Relaxed structures: Fm-3m BaS(100) on P21/c La2Si2O7(100)

6 cells of BaS(100) on 1 of La2Si2O7(100), with [011] along [010]; the film is strained by +4.6% and −3.2% in the plane and −0.1% along its normal. The learned potential PET-MAD placed the film on the substrate, for up to three pairs of terminations. DFT then relaxed up to 6 Å on each side of the interface, with the rest of the substrate held and the rest of the film rigid, and the same atoms of each slab alone.

The interface (36 Ba, 32 La, 112 O, 36 S and 32 Si atoms), relaxed in r2SCAN+rVV10:
248
Lattice="8.7458 0 0 0 14.1771 0 0 0 51.2" pbc="T T F"
O 1.281 1.948 6.824
La 1.663 4.303 6.793
O 3.092 9.034 6.825
La 2.709 11.393 6.794
O 2.384 6.43 7.283
O 1.987 13.521 7.276
Si 2.088 0.877 7.743
O 3.698 3.902 7.661
O 8.281 4.129 7.709
Si 2.285 7.965 7.746
O 0.673 10.988 7.659
O 4.836 11.219 7.708
O 3.643 1.284 7.964
O 0.731 8.373 7.97
La 7.81 1.668 8.241
La 5.305 8.758 8.24
Si 4.248 2.674 8.566
O 5.564 6.378 8.561
Si 0.123 9.764 8.568
O 7.553 13.463 8.56
O 5.831 2.572 8.67
O 7.285 9.66 8.678
O 1.298 0.955 9.202
O 3.079 8.045 9.203
O 1.46 4.509 9.3
Si 8.584 4.498 9.268
O 2.91 11.603 9.295
Si 4.533 11.587 9.267
La 3.496 5.584 9.645
La 0.874 12.674 9.646
O 7.968 5.913 9.755
O 5.149 13.001 9.758
Si 6.413 6.328 9.946
Si 6.704 13.416 9.946
O 3.777 2.992 10.1
O 0.597 10.085 10.101
O 8.142 3.244 10.195
O 4.973 10.332 10.194
O 6.921 0.714 10.562
O 6.198 7.801 10.564
O 5.653 5.267 10.939
O 7.465 12.357 10.94
La 1.661 2.329 11.272
La 2.712 9.419 11.273
La 5.998 2.746 11.431
La 7.12 9.833 11.431
O 3.01 6.812 11.763
O 1.364 13.902 11.763
O 2.318 4.328 12.533
O 2.055 11.416 12.533
O 3.637 1.95 12.617
O 0.736 9.039 12.617
O 8.451 2.071 12.753
O 4.668 9.16 12.753
Si 2.225 5.902 12.863
Si 2.147 12.991 12.863
O 0.685 6.373 13.049
O 3.688 13.462 13.049
O 5.873 0.82 13.068
La 5.317 6.678 13.122
O 7.246 7.908 13.068
La 7.801 13.766 13.122
Si 4.311 0.732 13.453
O 5.648 4.125 13.54
Si 0.062 7.821 13.453
O 7.47 11.214 13.54
Si 8.684 2.377 14.341
O 3.097 6.072 14.254
Si 4.435 9.466 14.341
O 1.275 13.161 14.254
O 1.5 2.289 14.726
La 3.428 3.52 14.671
O 8.061 3.825 14.744
O 2.873 9.378 14.726
La 0.945 10.609 14.671
O 5.058 10.913 14.744
Si 6.52 4.295 14.931
Si 6.598 11.384 14.931
O 4.078 1.038 15.041
O 0.295 8.127 15.041
O 8.01 1.159 15.177
O 5.109 8.247 15.177
O 6.428 5.87 15.261
O 6.691 12.958 15.261
O 5.727 3.389 16.036
O 7.392 10.478 16.036
La 1.67 0.317 16.304
La 2.703 7.405 16.304
La 6.043 0.753 16.516
La 7.076 7.841 16.516
O 3.019 4.769 16.784
O 1.354 11.857 16.784
O 2.318 2.288 17.559
O 0.736 7 17.643
O 2.055 9.377 17.559
O 3.637 14.088 17.643
O 8.451 0.032 17.779
O 4.668 7.12 17.779
Si 2.225 3.863 17.889
Si 2.147 10.951 17.889
O 0.685 4.333 18.076
La 5.317 4.638 18.148
O 7.246 5.869 18.094
O 3.688 11.422 18.076
La 7.801 11.726 18.148
O 5.873 12.957 18.094
Si 0.062 5.781 18.479
Si 4.311 12.87 18.479
O 5.648 2.086 18.566
O 7.47 9.175 18.566
O 3.097 4.033 19.28
O 1.275 11.121 19.28
Si 8.684 0.337 19.367
Si 4.435 7.426 19.367
La 3.428 1.481 19.698
La 0.945 8.569 19.698
O 1.5 0.25 19.752
O 8.061 1.785 19.77
O 2.873 7.338 19.752
O 5.058 8.874 19.77
Si 6.52 2.256 19.957
Si 6.598 9.344 19.957
O 0.295 6.087 20.067
O 4.078 13.176 20.067
O 5.109 6.208 20.203
O 8.01 13.296 20.203
O 6.428 3.83 20.287
O 6.691 10.919 20.287
O 5.736 1.328 21.055
O 7.411 8.449 21.052
La 1.639 12.476 21.265
La 2.749 5.409 21.406
La 5.982 12.932 21.519
La 7.074 5.846 21.6
O 3.064 2.793 21.832
O 1.348 9.954 21.839
O 1.857 7.431 22.262
O 2.314 0.281 22.393
O 3.64 11.988 22.555
O 0.616 5.005 22.668
O 4.955 5.146 22.781
Si 2.129 8.903 22.847
Si 2.28 1.822 22.896
O 3.705 9.311 22.956
O 0.742 2.316 23.078
La 7.983 9.749 23.122
O 0.009 12.363 23.122
La 5.265 2.578 23.169
O 5.893 10.892 23.266
O 7.26 3.799 23.4
Si 4.271 10.763 23.415
Si 0.127 3.736 23.56
O 5.545 14.14 23.573
O 7.358 7.531 23.701
O 3.193 1.776 24.238
O 2.897 5.545 24.193
Si 4.478 5.454 24.322
O 1.318 8.91 24.257
La 3.186 13.524 24.554
La 0.965 6.546 24.651
Si 8.695 12.454 24.742
O 5.103 6.827 24.951
O 3.947 11.117 24.962
Si 6.155 0.181 25.078
O 0.421 4.034 25.133
O 6.483 1.734 25.182
Si 6.624 7.378 25.181
O 8.243 10.975 25.25
O 4.973 4.214 25.255
O 7.413 13.345 25.318
O 1.179 13.098 25.536
O 7.61 6.272 25.853
O 6.506 8.789 25.984
La 6.041 11.159 25.978
La 7.061 3.872 26.077
O 5.056 13.692 26.09
Ba 0.107 8.933 28.225
Ba 0.327 13.596 28.179
S 2.234 6.592 28.289
Ba 4.557 8.648 28.431
S 6.821 2.045 28.503
Ba 4.344 4.135 28.518
S 2.513 11.197 28.52
S 2.339 1.747 28.652
S 6.621 6.191 28.715
S 6.739 11.303 28.669
Ba 4.557 13.753 28.672
Ba 0.345 4.188 28.851
S 4.56 8.845 31.642
S 0.169 8.865 31.579
Ba 2.36 11.224 31.611
S 0.17 13.593 31.633
Ba 6.76 1.794 31.695
S 4.48 4.141 31.686
Ba 6.721 6.505 31.732
Ba 2.366 6.579 31.701
Ba 6.765 11.234 31.744
Ba 2.361 1.722 31.767
S 0.225 4.164 31.811
S 4.595 13.615 31.775
S 2.368 1.783 34.897
S 6.741 1.783 34.897
Ba 0.181 4.146 34.897
Ba 4.554 4.146 34.897
S 2.368 6.509 34.897
S 6.741 6.509 34.897
Ba 0.181 8.872 34.897
Ba 4.554 8.872 34.897
S 2.368 11.234 34.897
S 6.741 11.234 34.897
Ba 0.181 13.597 34.897
Ba 4.554 13.597 34.897
Ba 2.368 1.783 38.088
Ba 6.741 1.783 38.088
S 0.181 4.146 38.088
S 4.554 4.146 38.088
Ba 2.368 6.509 38.088
Ba 6.741 6.509 38.088
S 0.181 8.872 38.088
S 4.554 8.872 38.088
Ba 2.368 11.234 38.088
Ba 6.741 11.234 38.088
S 0.181 13.597 38.088
S 4.554 13.597 38.088
S 2.369 1.788 41.294
S 6.742 1.788 41.294
Ba 0.186 4.15 41.287
Ba 4.559 4.15 41.287
S 2.369 6.514 41.294
S 6.742 6.514 41.294
Ba 0.186 8.875 41.287
Ba 4.559 8.875 41.287
S 2.369 11.239 41.294
S 6.742 11.239 41.294
Ba 0.186 13.601 41.287
Ba 4.559 13.601 41.287
Ba 2.374 1.783 44.404
Ba 6.747 1.783 44.404
S 0.186 4.148 44.407
S 4.559 4.148 44.407
Ba 2.374 6.508 44.404
Ba 6.747 6.508 44.404
S 0.186 8.874 44.407
S 4.559 8.874 44.407
Ba 2.374 11.234 44.404
Ba 6.747 11.234 44.404
S 0.186 13.599 44.407
S 4.559 13.599 44.407

The strained slab of Fm-3m BaS(100) alone (36 Ba and 36 S atoms), relaxed in r2SCAN+rVV10:
72
Lattice="8.7458 0 0 0 14.1771 0 0 0 30.24" pbc="T T F"
S 2.396 1.784 7.207
S 6.768 1.783 7.206
Ba 0.212 4.142 7.206
Ba 4.585 4.143 7.203
S 2.398 6.509 7.205
S 6.77 6.51 7.206
Ba 0.21 8.87 7.204
Ba 4.584 8.866 7.203
S 2.396 11.235 7.205
S 6.769 11.235 7.206
Ba 0.21 13.592 7.205
Ba 4.582 13.596 7.202
Ba 2.391 1.782 10.325
Ba 6.762 1.783 10.325
S 0.202 4.148 10.318
S 4.577 4.148 10.32
Ba 2.391 6.507 10.324
Ba 6.762 6.508 10.325
S 0.203 8.874 10.318
S 4.576 8.873 10.319
Ba 2.391 11.233 10.326
Ba 6.763 11.233 10.325
S 0.202 13.599 10.318
S 4.576 13.6 10.319
S 2.389 1.781 13.528
S 6.762 1.781 13.528
Ba 0.203 4.144 13.528
Ba 4.576 4.144 13.528
S 2.389 6.506 13.528
S 6.762 6.506 13.528
Ba 0.203 8.869 13.528
Ba 4.576 8.869 13.528
S 2.389 11.232 13.528
S 6.762 11.232 13.528
Ba 0.203 13.595 13.528
Ba 4.576 13.595 13.528
Ba 2.389 1.781 16.719
Ba 6.762 1.781 16.719
S 0.203 4.144 16.719
S 4.576 4.144 16.719
Ba 2.389 6.506 16.719
Ba 6.762 6.506 16.719
S 0.203 8.869 16.719
S 4.576 8.869 16.719
Ba 2.389 11.232 16.719
Ba 6.762 11.232 16.719
S 0.203 13.595 16.719
S 4.576 13.595 16.719
S 2.39 1.786 19.925
S 6.763 1.786 19.925
Ba 0.207 4.147 19.918
Ba 4.58 4.147 19.918
S 2.39 6.511 19.925
S 6.763 6.511 19.925
Ba 0.207 8.873 19.918
Ba 4.58 8.873 19.918
S 2.39 11.237 19.925
S 6.763 11.237 19.925
Ba 0.207 13.599 19.918
Ba 4.58 13.599 19.918
Ba 2.395 1.781 23.036
Ba 6.768 1.781 23.036
S 0.207 4.146 23.038
S 4.58 4.146 23.038
Ba 2.395 6.506 23.036
Ba 6.768 6.506 23.036
S 0.207 8.871 23.038
S 4.58 8.871 23.038
Ba 2.395 11.232 23.036
Ba 6.768 11.232 23.036
S 0.207 13.597 23.038
S 4.58 13.597 23.038
